Relaxed structures: Fm-3m CoSi2(110) on Fm-3m MgO(100)

4 cells of CoSi2(110) on 9 of MgO(100), with [1-11] along [011]; the film is strained by +2.4% and −3.4% in the plane and +0.4% along its normal. The learned potential PET-MAD placed the film on the substrate, for up to three pairs of terminations. DFT then relaxed up to 6 Å on each side of the interface, with the rest of the substrate held and the rest of the film rigid, and the same atoms of each slab alone.

The interface (28 Co, 81 Mg, 81 O and 56 Si atoms), relaxed in r2SCAN+rVV10:
246
Lattice="-8.8772 0 0 -2.9591 -8.8772 0 0 0 44.8" pbc="T T F"
O -10.359 -7.398 7.011
O -7.4 -7.398 7.011
O -4.441 -7.398 7.011
Mg -8.88 -5.918 7.027
Mg -5.921 -5.918 7.027
Mg -2.962 -5.918 7.027
O -7.4 -4.439 7.011
O -4.441 -4.439 7.011
O -1.482 -4.439 7.011
Mg -8.88 -2.959 7.027
Mg -5.921 -2.959 7.027
Mg -2.962 -2.959 7.027
O -7.4 -1.48 7.011
O -4.441 -1.48 7.011
O -1.482 -1.48 7.011
Mg -5.921 0 7.027
Mg -2.962 0 7.027
Mg -0.003 0 7.027
Mg -10.359 -7.398 9.115
Mg -7.4 -7.398 9.115
Mg -4.441 -7.398 9.115
O -8.88 -5.919 9.134
O -5.921 -5.919 9.134
O -2.962 -5.919 9.134
Mg -7.4 -4.439 9.115
Mg -4.441 -4.439 9.115
Mg -1.482 -4.439 9.115
O -8.88 -2.96 9.134
O -5.921 -2.96 9.134
O -2.962 -2.96 9.134
Mg -7.4 -1.48 9.115
Mg -4.441 -1.48 9.115
Mg -1.482 -1.48 9.115
O -5.921 -0.001 9.134
O -2.962 -0.001 9.134
O -0.003 -0.001 9.134
O -10.358 -7.398 11.227
O -7.4 -7.398 11.227
O -4.44 -7.398 11.227
Mg -8.879 -5.918 11.209
Mg -5.92 -5.918 11.209
Mg -2.961 -5.918 11.209
O -7.4 -4.439 11.227
O -4.44 -4.439 11.227
O -1.481 -4.439 11.227
Mg -8.879 -2.959 11.209
Mg -5.92 -2.959 11.209
Mg -2.961 -2.959 11.209
O -7.4 -1.48 11.227
O -4.44 -1.48 11.227
O -1.481 -1.48 11.227
Mg -5.92 0 11.209
Mg -2.961 0 11.209
Mg -0.002 0 11.209
Mg -10.357 -7.398 13.309
Mg -7.398 -7.398 13.309
Mg -4.439 -7.398 13.309
O -8.877 -5.918 13.309
O -5.918 -5.918 13.309
O -2.959 -5.918 13.309
Mg -7.398 -4.439 13.309
Mg -4.439 -4.439 13.309
Mg -1.48 -4.439 13.309
O -8.877 -2.959 13.309
O -5.918 -2.959 13.309
O -2.959 -2.959 13.309
Mg -7.398 -1.48 13.309
Mg -4.439 -1.48 13.309
Mg -1.48 -1.48 13.309
O -5.918 0 13.309
O -2.959 0 13.309
O 0 0 13.309
O -10.357 -7.398 15.402
O -7.398 -7.398 15.402
O -4.439 -7.398 15.402
Mg -8.877 -5.918 15.402
Mg -5.918 -5.918 15.402
Mg -2.959 -5.918 15.402
O -7.398 -4.439 15.402
O -4.439 -4.439 15.402
O -1.48 -4.439 15.402
Mg -8.877 -2.959 15.402
Mg -5.918 -2.959 15.402
Mg -2.959 -2.959 15.402
O -7.398 -1.48 15.402
O -4.439 -1.48 15.402
O -1.48 -1.48 15.402
Mg -5.918 0 15.402
Mg -2.959 0 15.402
Mg 0 0 15.402
Mg -10.357 -7.398 17.494
Mg -7.398 -7.398 17.494
Mg -4.439 -7.398 17.494
O -8.877 -5.918 17.494
O -5.918 -5.918 17.494
O -2.959 -5.918 17.494
Mg -7.398 -4.439 17.494
Mg -4.439 -4.439 17.494
Mg -1.48 -4.439 17.494
O -8.877 -2.959 17.494
O -5.918 -2.959 17.494
O -2.959 -2.959 17.494
Mg -7.398 -1.48 17.494
Mg -4.439 -1.48 17.494
Mg -1.48 -1.48 17.494
O -5.918 0 17.494
O -2.959 0 17.494
O 0 0 17.494
Mg -8.875 -8.876 19.599
O -10.359 -7.397 19.596
O -7.392 -7.396 19.598
O -4.442 -7.398 19.596
Mg -8.876 -5.917 19.597
Mg -5.917 -5.918 19.597
Mg -2.962 -5.92 19.598
O -7.394 -4.437 19.595
O -4.439 -4.439 19.596
O -1.483 -4.44 19.595
Mg -8.879 -2.96 19.597
Mg -5.916 -2.958 19.598
Mg -2.96 -2.959 19.597
O -7.395 -1.48 19.597
O -4.436 -1.479 19.596
O -1.485 -1.481 19.598
Mg -2.959 0 19.599
Mg -0.003 -0.001 19.598
O -8.865 -8.87 21.69
Mg -10.358 -7.398 21.694
Mg -7.397 -7.392 21.7
Mg -4.439 -7.402 21.704
O -8.869 -5.919 21.686
O -5.909 -5.91 21.713
O -2.979 -5.908 21.704
Mg -10.358 -4.446 21.694
Mg -7.397 -4.431 21.695
Mg -4.439 -4.439 21.689
O -8.885 -2.958 21.686
O -5.899 -2.969 21.705
O -2.97 -2.967 21.712
Mg -7.396 -1.479 21.694
Mg -4.438 -1.474 21.704
Mg -1.481 -1.485 21.7
O -2.959 0 21.715
O -0.012 -0.007 21.69
O -10.359 -7.401 23.748
O -7.396 -1.475 23.748
Mg -8.891 -8.872 23.802
O -4.442 -7.405 23.787
Mg -2.947 -5.951 23.828
Mg -8.883 -5.904 23.8
Mg -5.928 -5.914 23.808
O -1.486 -4.457 23.761
O -7.392 -4.419 23.762
Mg -8.872 -2.973 23.799
Mg -2.95 -2.962 23.807
Mg -5.93 -2.926 23.828
O -4.435 -1.472 23.787
Mg -8.864 -0.005 23.802
Mg -2.959 0 23.844
O -7.399 -7.363 23.857
O -1.479 -1.514 23.854
O -4.439 -4.439 23.979
Co -4.439 -4.443 26.193
Co -7.388 -6.715 26.373
Co -1.491 -2.172 26.377
Si -6.718 -4.469 26.53
Si -2.159 -4.42 26.529
Co -7.398 -0.005 26.533
Si -9.644 -6.683 26.611
Si -5.143 -6.641 26.579
Si -8.112 -2.204 26.613
Si -3.734 -2.245 26.581
Si -5.18 -0.002 26.655
Si -0.739 -0.007 26.655
Si -8.092 -5.591 28.35
Si -3.746 -5.501 28.32
Si -5.132 -3.385 28.32
Si -9.664 -3.296 28.35
Si -11.057 -7.751 28.408
Si -6.705 -7.772 28.367
Co -4.45 -7.724 28.398
Co -10.368 -5.507 28.39
Co -7.388 -3.38 28.388
Co -4.428 -1.161 28.399
Si -6.699 -1.136 28.408
Si -2.173 -1.113 28.368
Co -4.439 -4.443 30.247
Si -3.745 -8.869 30.279
Si -9.668 -6.655 30.277
Co -7.408 -6.681 30.257
Si -5.139 -6.648 30.293
Si -6.705 -4.463 30.286
Si -2.172 -4.423 30.286
Si -8.087 -2.231 30.276
Si -3.739 -2.238 30.293
Co -1.469 -2.204 30.257
Co -7.398 -0.005 30.274
Si -5.133 -0.017 30.28
Si -11.057 -7.763 32.163
Si -6.698 -7.782 32.162
Co -4.439 -7.772 32.163
Co -10.357 -5.552 32.163
Si -3.739 -5.563 32.162
Si -8.098 -5.543 32.163
Si -9.657 -3.344 32.162
Co -7.398 -3.333 32.163
Si -5.139 -3.324 32.163
Si -6.698 -1.124 32.162
Co -4.439 -1.114 32.163
Si -2.18 -1.105 32.163
Si -8.097 -8.869 34.021
Si -9.658 -6.679 34.019
Si -5.138 -6.65 34.021
Si -6.699 -4.46 34.019
Si -2.179 -4.43 34.021
Si -8.097 -2.211 34.021
Si -3.74 -2.24 34.019
Si -0.781 -0.021 34.019
Co -7.401 -6.665 34.058
Co -4.441 -4.446 34.058
Co -1.482 -2.226 34.058
Co -7.401 -0.007 34.058
Si -11.054 -7.773 35.936
Si -6.7 -7.774 35.932
Co -4.439 -7.774 35.892
Co -10.357 -5.555 35.892
Si -8.095 -5.554 35.936
Si -3.74 -5.555 35.932
Si -9.659 -3.335 35.932
Co -7.398 -3.336 35.892
Si -5.136 -3.334 35.936
Si -6.7 -1.116 35.932
Co -4.439 -1.116 35.892
Si -2.177 -1.115 35.936
Si -8.109 -8.84 37.725
Si -9.64 -6.707 37.722
Si -5.15 -6.62 37.725
Si -6.681 -4.488 37.722
Si -2.191 -4.401 37.725
Si -3.722 -2.269 37.722
Si -8.109 -2.182 37.725
Si -0.763 -0.049 37.722
Co -7.396 -6.666 37.792
Co -4.436 -4.447 37.792
Co -1.477 -2.228 37.792
Co -7.395 -0.008 37.792

The strained slab of Fm-3m CoSi2(110) alone (28 Co and 56 Si atoms), relaxed in r2SCAN+rVV10:
84
Lattice="-8.8772 0 0 -2.9591 -8.8772 0 0 0 25.6" pbc="T T F"
Co -7.392 -6.662 7.093
Co -4.433 -4.442 7.093
Co -1.474 -2.223 7.093
Co -7.392 -0.004 7.093
Si -8.087 -8.871 7.201
Si -9.656 -6.671 7.202
Si -5.128 -6.652 7.201
Si -6.697 -4.452 7.202
Si -2.169 -4.433 7.201
Si -8.087 -2.213 7.201
Si -3.738 -2.232 7.202
Si -0.779 -0.013 7.202
Si -11.047 -7.779 8.996
Si -6.697 -7.763 8.997
Si -8.088 -5.559 8.996
Si -3.738 -5.544 8.997
Si -9.656 -3.325 8.997
Si -5.129 -3.34 8.996
Si -6.697 -1.105 8.997
Si -2.17 -1.121 8.996
Co -4.433 -7.771 9.052
Co -10.351 -5.552 9.052
Co -7.392 -3.332 9.052
Co -4.433 -1.113 9.052
Si -8.089 -8.869 10.915
Si -9.656 -6.672 10.916
Co -7.393 -6.661 10.9
Si -5.13 -6.65 10.915
Si -6.697 -4.453 10.916
Co -4.434 -4.442 10.9
Si -2.17 -4.431 10.915
Si -8.089 -2.212 10.915
Si -3.738 -2.234 10.916
Co -1.475 -2.222 10.9
Co -7.393 -0.003 10.9
Si -0.779 -0.014 10.916
Si -11.052 -7.761 12.8
Si -6.693 -7.781 12.8
Co -4.434 -7.77 12.8
Co -10.352 -5.551 12.8
Si -3.734 -5.561 12.8
Si -8.093 -5.542 12.8
Si -9.652 -3.342 12.8
Co -7.393 -3.332 12.8
Si -5.134 -3.323 12.8
Si -6.693 -1.123 12.8
Co -4.434 -1.112 12.8
Si -2.175 -1.103 12.8
Si -8.092 -8.868 14.659
Si -9.653 -6.678 14.657
Co -7.396 -6.664 14.696
Si -5.133 -6.648 14.659
Si -6.694 -4.458 14.657
Co -4.437 -4.444 14.696
Si -2.174 -4.429 14.659
Si -8.092 -2.21 14.659
Si -3.735 -2.239 14.657
Co -1.478 -2.225 14.696
Co -7.396 -0.006 14.696
Si -0.776 -0.02 14.657
Co -4.434 -7.773 16.529
Co -10.352 -5.554 16.529
Co -7.393 -3.334 16.529
Co -4.434 -1.115 16.529
Si -11.049 -7.772 16.573
Si -6.695 -7.773 16.57
Si -8.09 -5.553 16.573
Si -3.736 -5.553 16.57
Si -9.654 -3.334 16.57
Si -5.131 -3.333 16.573
Si -6.695 -1.115 16.57
Si -2.172 -1.114 16.573
Si -8.104 -8.838 18.363
Si -9.636 -6.706 18.36
Co -7.391 -6.665 18.429
Si -5.145 -6.619 18.363
Si -6.676 -4.487 18.36
Co -4.432 -4.446 18.429
Si -2.186 -4.4 18.363
Si -3.717 -2.267 18.36
Si -8.104 -2.181 18.363
Co -1.472 -2.226 18.429
Co -7.391 -0.007 18.429
Si -0.758 -0.048 18.36
